Relaxed structures from a DFT study of interstitial H in amorphous In2O3

They can include metastable forms and reference structures, such as a clean host or a free molecule. Learned potentials proposed many of the starting structures, and made any amorphous part.

A periodic cell (1 H, 72 In and 108 O atoms, charge -1), relaxed in HSE06:
181
Lattice="13.5936 0 0 0 13.5936 0 0 0 13.5936" pbc="T T T"
O 3.646 2.916 0.209
In 10.826 8.897 0.198
O 3.413 11.536 0.251
In 11.566 12.969 0.341
O 0.074 12.513 0.414
In 5.779 7.482 0.562
In 7.185 10.458 0.598
O 12.736 4.673 0.664
O 1.145 6.698 0.671
O 3.926 8.536 0.797
O 9.493 0.116 0.909
O 11.942 1.452 0.922
In 7.951 4.799 0.957
O 11.873 7.188 1.092
O 5.563 0.592 1.182
In 4.712 4.483 1.203
In 10.924 5.346 1.547
O 13.555 9.678 1.479
O 2.532 0.26 1.598
In 0.383 0.87 1.601
In 1.091 4.74 1.612
In 2.339 9.876 1.561
O 7.034 8.637 1.827
O 1.216 2.772 1.852
In 4.309 12.531 1.885
In 10.065 1.961 1.953
O 8.19 2.872 1.995
O 6.246 5.72 2.009
O 9.163 6.274 2.146
O 10.327 9.501 2.146
In 9.149 11.758 2.09
O 3.053 5.2 2.237
O 5.852 11.023 2.244
In 0.007 7.649 2.251
In 3.15 2.109 2.351
O 11.232 12.168 2.429
In 6.617 1.656 2.654
O 4.995 2.952 2.832
O 10.95 3.719 2.828
In 8.866 8.162 2.941
In 12.167 10.29 2.906
O 3.009 11.129 3.023
O 1.864 8.403 3.149
O 0.537 5.862 3.338
O 7.853 0.089 3.35
O 13.465 0.703 3.538
In 5.754 9.188 3.502
In 2.854 6.614 3.753
O 4.715 7.422 3.926
O 8.36 10.919 3.888
O 4.822 13.225 3.85
O 10.484 1.287 4.04
O 12.748 8.47 4.012
In 6.59 12.111 4.015
In 6.363 6.061 4.054
In 11.905 13.155 4.21
O 2.546 2.354 4.341
O 7.314 7.974 4.4
O 13.079 11.271 4.489
In 11.304 3.106 4.723
O 9.901 8.574 4.868
In 3.56 11.847 4.906
In 1.03 9.105 4.972
O 5.427 10.56 5.027
O 8.131 5.559 5.148
In 8.857 0.447 5.186
In 0.892 1.455 5.225
In 0.58 5.043 5.228
O 13.268 3.238 5.288
O 5.573 4.593 5.33
O 2.661 5.078 5.314
O 7.386 2.006 5.486
In 3.972 3.295 5.466
O 10.336 12.461 5.529
In 9.406 10.543 5.618
O 2.018 13.192 5.612
In 11.654 7.914 5.778
O 1.911 7.436 5.973
O 2.112 10.536 6.016
O 12.82 0.126 6.075
O 7.197 12.689 6.099
In 7.389 3.977 6.16
In 8.477 7.41 6.161
In 0.461 11.931 6.221
O 4.431 1.507 6.418
O 12.92 6.2 6.396
O 10.495 3.782 6.464
O 13.139 9.158 6.629
In 6.234 0.819 6.829
O 7.906 9.616 6.875
In 6.219 10.954 7.037
O 4.367 12.116 6.976
O 10.367 6.915 7.076
O 9.402 0.76 7.209
In 3.186 5.927 7.208
O 1.455 1.721 7.299
In 3.022 0.268 7.381
O 10.469 10.257 7.385
O 3.88 4.025 7.543
In 11.335 13.277 7.461
In 11.525 5.221 7.701
In 0.591 7.622 7.682
O 7.455 6.858 7.876
In 3.166 10.468 7.941
O 13.01 11.803 8.046
In 9.777 2.697 8.142
O 7.788 3.672 8.156
O 5.072 9.646 8.164
O 11.644 1.644 8.419
In 12.196 9.921 8.51
O 4.175 6.977 8.628
In 0.099 2.217 8.713
O 1.628 6.113 8.698
O 1.814 9.102 8.73
O 2.273 12.258 8.697
O 6.773 0.914 8.8
O 13.117 4.209 8.765
In 8.891 9.922 8.759
In 5.969 7.897 8.934
In 8.53 13.397 8.912
O 12.584 7.914 8.997
O 7.516 11.585 8.967
O 3.888 0.921 9.164
In 3.858 2.966 9.246
O 10.192 4.569 9.198
In 8.232 5.527 9.289
O 10.507 12.657 9.324
O 9.22 1.569 9.929
In 2.632 7.632 9.93
In 0.525 12.384 9.872
O 10.579 9.577 9.995
O 7.412 9.108 10.067
O 13.374 0.695 10.157
In 7.241 2.413 10.248
O 2 3.176 10.166
In 0.659 4.96 10.347
O 6.59 6.513 10.445
In 11.26 1.069 10.499
In 3.641 13.005 10.498
In 11.347 7.639 10.601
O 5.314 3.339 10.708
O 9.494 6.704 10.8
O 12.949 10.93 10.782
O 4.666 11.257 10.811
O 8.064 4.207 11.001
In 6.707 10.941 10.969
In 10.922 11.412 11.107
O 12.135 5.73 11.253
O 1.404 6.681 11.434
O 3.801 8.278 11.439
O 1.922 12.205 11.405
In 10.214 4.559 11.452
O 8.867 11.27 11.515
O 11.441 2.831 11.592
In 7.901 7.796 11.717
In 6.09 5.025 11.848
O 7.1 1.183 11.965
O 10.628 13.354 12.037
O 3.603 0.815 12.12
H 8.931 10.461 12.124
In 2.273 2.614 12.231
O 0.798 4.135 12.345
O 12.334 8.391 12.341
In 4.002 10.06 12.471
O 6.133 9.321 12.712
In 13.523 10.31 12.838
O 6.776 12.042 12.788
In 8.388 13.349 12.752
In 13.183 6.425 12.894
O 8.982 9.099 12.932
O 0.795 1.382 13.041
In 5.363 1.727 13.037
In 2.778 7.274 13.029
In 12.816 2.886 13.103
O 7.269 6.384 13.131
O 1.803 9.478 13.094
O 4.484 5.958 13.17
O 11.468 10.903 13.19
In 2.035 13.124 13.219
O 6.293 3.701 13.523
O 9.812 4.534 13.542

A periodic cell (72 In and 108 O atoms), relaxed in r2SCAN:
180
Lattice="13.5936 0 0 0 13.5936 0 0 0 13.5936" pbc="T T T"
O 9.814 4.453 0.002
O 3.616 2.865 0.228
In 10.771 8.93 0.215
O 3.461 11.49 0.219
In 11.622 12.933 0.329
O 0.105 12.398 0.356
In 7.207 10.166 0.526
In 5.712 7.37 0.584
O 12.71 4.698 0.7
O 1.104 6.707 0.698
O 3.914 8.502 0.811
O 9.469 13.466 0.907
O 11.896 1.424 0.963
In 7.933 4.761 0.974
O 5.59 0.584 1.135
O 11.79 7.232 1.137
In 4.673 4.437 1.238
O 13.455 9.665 1.451
In 2.34 9.852 1.543
O 2.536 0.174 1.593
In 0.409 0.846 1.592
In 1.084 4.738 1.641
In 10.897 5.36 1.593
O 1.223 2.755 1.824
O 6.997 8.547 1.843
In 4.425 12.485 1.804
In 10.105 1.986 2.005
O 8.204 2.793 2
O 6.217 5.675 2.027
O 10.16 9.702 2.108
O 9.118 6.273 2.158
O 6.081 11.061 2.176
In 3.16 2.033 2.345
O 3.04 5.211 2.267
In 13.55 7.652 2.285
In 9.244 12.04 2.405
O 11.34 12.217 2.449
In 6.604 1.604 2.673
O 4.996 2.919 2.877
O 10.961 3.74 2.884
In 12.12 10.273 2.934
In 8.851 8.166 2.964
O 3.267 10.994 2.987
O 1.811 8.441 3.136
O 7.965 0.034 3.333
O 0.521 5.873 3.369
O 13.512 0.743 3.536
In 5.686 9.197 3.471
In 2.796 6.631 3.795
O 8.351 10.866 3.82
O 4.868 13.261 3.771
O 4.674 7.423 3.916
O 12.656 8.485 4.044
In 6.597 12.113 4.044
O 10.524 1.275 4.071
In 6.337 6.064 4.068
In 11.996 13.165 4.237
O 2.572 2.332 4.321
O 7.266 7.982 4.397
O 13.189 11.252 4.465
In 11.317 3.127 4.786
O 9.885 8.567 4.835
In 3.589 11.865 4.876
In 0.964 9.143 4.96
O 5.444 10.569 5.012
O 8.149 5.555 5.13
In 0.92 1.505 5.244
In 8.903 0.453 5.256
O 2.668 5.032 5.341
In 0.561 5.138 5.306
In 4.019 3.266 5.437
O 13.281 3.287 5.362
O 5.598 4.594 5.362
O 7.413 1.979 5.472
O 10.367 12.408 5.46
In 9.412 10.528 5.606
O 2.054 13.204 5.579
O 1.813 7.38 5.89
In 11.579 8.054 5.944
O 2.17 10.524 5.98
O 7.253 12.683 6.035
O 12.883 0.153 6.076
In 7.439 3.961 6.164
In 8.426 7.399 6.16
In 0.525 11.922 6.241
O 4.508 1.458 6.353
O 12.834 6.264 6.445
O 10.403 3.787 6.493
O 13.183 9.23 6.673
O 7.909 9.542 6.771
In 6.298 0.79 6.901
In 6.242 10.942 7.04
O 4.406 12.123 6.953
In 3.195 5.862 7.226
O 10.28 6.945 7.171
O 9.448 0.703 7.275
O 1.532 1.754 7.297
O 10.546 10.022 7.322
In 3.076 0.275 7.357
In 11.422 13.357 7.483
O 3.941 3.975 7.557
In 11.468 5.237 7.729
In 0.564 7.629 7.681
O 7.415 6.871 7.91
In 3.172 10.454 7.912
O 13.066 11.834 8.037
In 9.775 2.663 8.198
O 7.75 3.617 8.192
O 5.064 9.629 8.166
O 11.713 1.707 8.424
O 4.139 6.96 8.636
In 12.224 9.998 8.633
In 0.187 2.267 8.736
O 1.596 6.099 8.688
O 1.784 9.12 8.723
In 8.88 9.774 8.665
O 7.53 11.47 8.716
O 2.311 12.262 8.69
O 13.089 4.24 8.762
O 6.846 0.794 8.863
In 5.921 7.898 8.993
O 12.558 7.955 9.029
O 3.971 0.91 9.143
In 8.62 13.26 9.091
O 10.152 4.57 9.24
In 3.843 2.952 9.28
In 8.192 5.519 9.311
O 10.707 12.667 9.306
In 2.579 7.622 9.921
In 0.538 12.373 9.886
O 9.275 1.563 9.993
O 1.94 3.155 10.148
O 7.432 9.119 10.1
O 10.471 9.611 10.056
O 13.474 0.72 10.172
In 7.247 2.372 10.232
In 0.588 4.976 10.376
In 11.355 1.077 10.5
O 6.547 6.498 10.473
In 3.666 12.978 10.462
In 11.29 7.639 10.605
O 12.869 10.927 10.748
O 5.278 3.255 10.797
O 9.446 6.704 10.868
In 6.866 11.011 10.944
O 4.825 11.324 10.893
O 8.026 4.18 11.029
O 8.689 12.098 10.964
In 10.756 11.439 11.135
O 12.104 5.73 11.271
O 1.339 6.698 11.445
O 3.784 8.245 11.414
O 1.969 12.086 11.387
In 10.183 4.541 11.484
O 11.469 2.853 11.599
In 7.833 7.8 11.766
O 7.04 1.136 11.95
In 6.065 4.984 11.868
O 3.549 0.787 12.1
O 10.749 13.412 12.076
In 2.222 2.577 12.238
O 0.793 4.127 12.381
O 12.275 8.405 12.351
In 4.031 10.023 12.425
In 8.447 13.403 12.639
O 6.084 9.131 12.674
In 13.483 10.307 12.82
In 13.136 6.455 12.922
In 5.329 1.75 12.994
In 2.735 7.263 13.032
O 7.079 11.84 12.989
O 0.734 1.325 13.057
O 8.862 9.119 13.071
O 1.779 9.447 13.093
In 12.791 2.897 13.153
O 4.422 5.894 13.167
O 7.256 6.322 13.155
O 11.365 10.91 13.159
In 2.053 13.064 13.192
O 6.277 3.667 13.567
